Relaxed structures from a DFT study of C on Si's site next to Zn on Si's site in Si (Fd-3m)

They can include metastable forms, forms that only their symmetry keeps from distorting, and reference structures, such as a clean host or a free molecule. Many lattices were held, and may come from another functional. Learned potentials proposed many of the starting structures, and made any amorphous part.

A supercell with the defect (1 C, 214 Si and 1 Zn atoms, charge -1, net moment 1 μB), relaxed in HSE06:
216
Lattice="16.3327 0 0 0 0 16.3327 0 -16.3327 0" pbc="T T T"
Si 0.699 -15.701 0.594
Si 11.662 -15.663 0.593
Si 14.296 -13.031 0.578
Si 14.302 -1.989 0.621
Si 6.13 -15.653 0.677
Si 3.412 -12.924 0.671
Si 8.863 -12.938 0.673
Si 0.677 -10.215 0.676
Si 6.13 -10.21 0.677
Si 11.581 -10.225 0.671
Si 3.401 -7.489 0.679
Si 8.85 -7.498 0.677
Si 14.292 -7.484 0.678
Si 6.135 -4.769 0.68
Si 11.555 -4.772 0.676
Si 0.675 -4.75 0.688
Si 3.419 -2.049 0.688
Si 8.854 -2.041 0.679
Si 4.762 -14.295 2.035
Si 10.268 -14.307 1.98
Si 15.667 -14.344 1.98
Si 2.04 -11.578 2.035
Si 7.493 -11.577 2.035
Si 12.947 -11.635 1.979
Si 4.763 -8.852 2.039
Si 10.219 -8.858 2.035
Si 15.651 -8.852 2.036
Si 2.037 -6.123 2.039
Si 7.491 -6.134 2.043
Si 12.931 -6.12 2.039
Si 4.778 -3.408 2.047
Si 10.206 -3.407 2.046
Si 15.623 -3.369 2.007
Si 2.029 -0.687 2.015
Si 7.494 -0.68 2.039
Si 12.922 -0.722 2.025
Si 3.396 -15.662 3.389
Si 8.881 -15.651 3.372
Si 14.291 -15.674 3.367
Si 0.672 -12.957 3.373
Si 6.127 -12.935 3.397
Si 11.58 -12.943 3.382
Si 3.399 -10.215 3.401
Si 8.851 -10.213 3.398
Si 14.29 -10.244 3.367
Si 0.677 -7.488 3.403
Si 6.124 -7.49 3.403
Si 11.576 -7.49 3.398
Si 3.404 -4.766 3.404
Si 8.848 -4.768 3.406
Si 14.298 -4.751 3.389
Si 0.675 -2.048 3.386
Si 6.135 -2.042 3.408
Si 11.557 -2.037 3.408
Si 7.499 -14.297 4.747
Si 12.943 -14.304 4.743
Si 15.652 -11.586 4.746
Si 12.937 -8.863 4.747
Si 2.035 -14.3 4.752
Si 4.762 -11.575 4.762
Si 10.217 -11.578 4.75
Si 2.039 -8.851 4.764
Si 7.488 -8.851 4.761
Si 4.763 -6.127 4.766
Si 10.215 -6.127 4.766
Si 15.647 -6.123 4.761
Si 2.037 -3.4 4.76
Si 7.492 -3.404 4.773
Si 12.93 -3.4 4.757
Si 4.764 -0.681 4.762
Si 10.204 -0.682 4.768
Si 15.652 -0.683 4.75
Si 0.675 -15.656 6.121
Si 6.128 -15.651 6.128
Si 11.577 -15.654 6.118
Si 3.394 -12.936 6.121
Si 8.849 -12.933 6.117
Si 14.291 -12.939 6.117
Si 0.676 -10.218 6.122
Si 6.123 -10.21 6.122
Si 11.571 -10.211 6.117
Si 3.4 -7.488 6.127
Si 8.848 -7.486 6.124
Si 14.29 -7.489 6.128
Si 0.677 -4.764 6.126
Si 6.124 -4.764 6.129
Si 11.576 -4.759 6.128
Si 3.4 -2.04 6.127
Si 8.85 -2.038 6.136
Si 14.292 -2.039 6.121
Si 4.745 -14.296 7.496
Si 10.213 -14.291 7.479
Si 15.649 -14.295 7.488
Si 2.035 -11.578 7.491
Si 7.484 -11.572 7.482
Si 12.932 -11.57 7.479
Si 15.648 -8.857 7.496
Si 4.762 -8.849 7.488
Si 10.211 -8.845 7.483
Si 2.039 -6.125 7.489
Si 7.488 -6.123 7.489
Si 12.936 -6.108 7.502
Si 4.763 -3.401 7.491
Si 10.219 -3.397 7.497
Si 15.651 -3.397 7.49
Si 2.037 -0.679 7.49
Si 7.495 -0.677 7.497
Si 12.936 -0.677 7.489
Si 6.116 -12.931 8.844
Si 11.567 -12.926 8.839
Si 3.397 -10.209 8.848
Si 8.844 -10.205 8.843
Si 6.123 -7.484 8.849
Si 11.571 -7.478 8.849
Si 6.129 -2.038 8.85
Si 3.369 -15.649 8.878
Si 8.867 -15.649 8.86
Si 14.289 -15.649 8.858
Si 0.672 -12.938 8.86
Si 14.289 -10.225 8.863
Si 0.676 -7.483 8.857
Si 3.398 -4.762 8.854
Si 8.851 -4.759 8.851
Si 14.289 -4.728 8.882
Si 0.677 -2.038 8.853
Si 11.581 -2.033 8.863
Si 7.486 -14.288 10.202
Si 12.92 -14.279 10.209
Si 4.752 -11.574 10.212
Si 10.207 -11.563 10.202
Si 15.641 -11.599 10.237
Si 2.035 -8.852 10.216
Si 7.484 -8.843 10.21
Si 12.932 -8.841 10.208
Si 4.762 -6.123 10.214
Si 10.216 -6.112 10.216
Si 15.651 -6.108 10.224
Si 2.039 -3.395 10.217
Si 7.493 -3.396 10.215
Si 4.766 -0.676 10.206
Si 10.238 -0.67 10.236
Si 15.653 -0.679 10.223
Si 1.982 -14.303 10.267
Si 12.947 -3.34 10.274
Si 6.129 -15.649 11.567
Si 11.608 -15.642 11.611
Si 14.287 -12.974 11.613
Si 3.386 -12.938 11.577
Si 8.84 -12.921 11.56
Si 0.672 -10.221 11.576
Si 6.116 -10.206 11.57
Si 11.567 -10.201 11.564
Si 3.394 -7.481 11.575
Si 8.85 -7.478 11.571
Si 14.291 -7.479 11.577
Si 6.126 -4.758 11.574
Si 0.671 -4.735 11.596
Si 11.58 -4.744 11.581
Si 3.41 -2.032 11.565
Si 8.862 -2.034 11.576
Si 0.59 -15.655 11.664
Si 14.294 -1.939 11.669
Si 4.768 -14.29 12.928
Si 10.204 -14.277 12.916
Si 1.982 -11.629 12.942
Si 7.486 -11.563 12.926
Si 12.92 -11.571 12.918
Si 4.744 -8.857 12.935
Si 10.213 -8.841 12.929
Si 15.649 -8.85 12.934
Si 2.034 -6.113 12.939
Si 7.499 -6.108 12.935
Si 12.942 -6.106 12.942
Si 4.761 -3.395 12.934
Si 10.267 -3.342 12.945
Si 2.046 -0.681 12.931
Si 7.493 -0.675 12.93
Si 15.662 -3.344 12.982
Si 15.395 -14.469 13.108
Si 13.095 -0.421 13.108
C 14.157 -15.52 14.158
Si 3.408 -15.646 14.287
Si 8.859 -15.649 14.287
Si 0.591 -13.025 14.295
Si 11.608 -12.972 14.28
Si 6.129 -12.928 14.288
Si 3.369 -10.239 14.288
Si 8.866 -10.221 14.288
Si 14.289 -10.22 14.288
Si 0.675 -7.483 14.295
Si 6.128 -7.489 14.29
Si 11.576 -7.48 14.292
Si 3.397 -4.751 14.301
Si 8.88 -4.734 14.289
Si 14.288 -4.731 14.313
Si 0.7 -1.964 14.337
Si 6.13 -2.038 14.292
Si 11.661 -1.955 14.302
Si 13.095 -14.468 15.392
Zn 15.332 -0.431 15.41
Si 7.492 -14.292 15.647
Si 4.768 -11.565 15.647
Si 10.238 -11.598 15.641
Si 15.654 -11.584 15.65
Si 7.495 -8.858 15.648
Si 12.936 -8.851 15.648
Si 2.048 -14.289 15.655
Si 2.037 -8.851 15.651
Si 4.764 -6.124 15.654
Si 10.203 -6.13 15.653
Si 15.652 -6.113 15.654
Si 2.03 -3.378 15.662
Si 7.494 -3.4 15.652
Si 12.919 -3.39 15.692
Si 4.765 -0.679 15.651
Si 10.219 -0.681 15.652
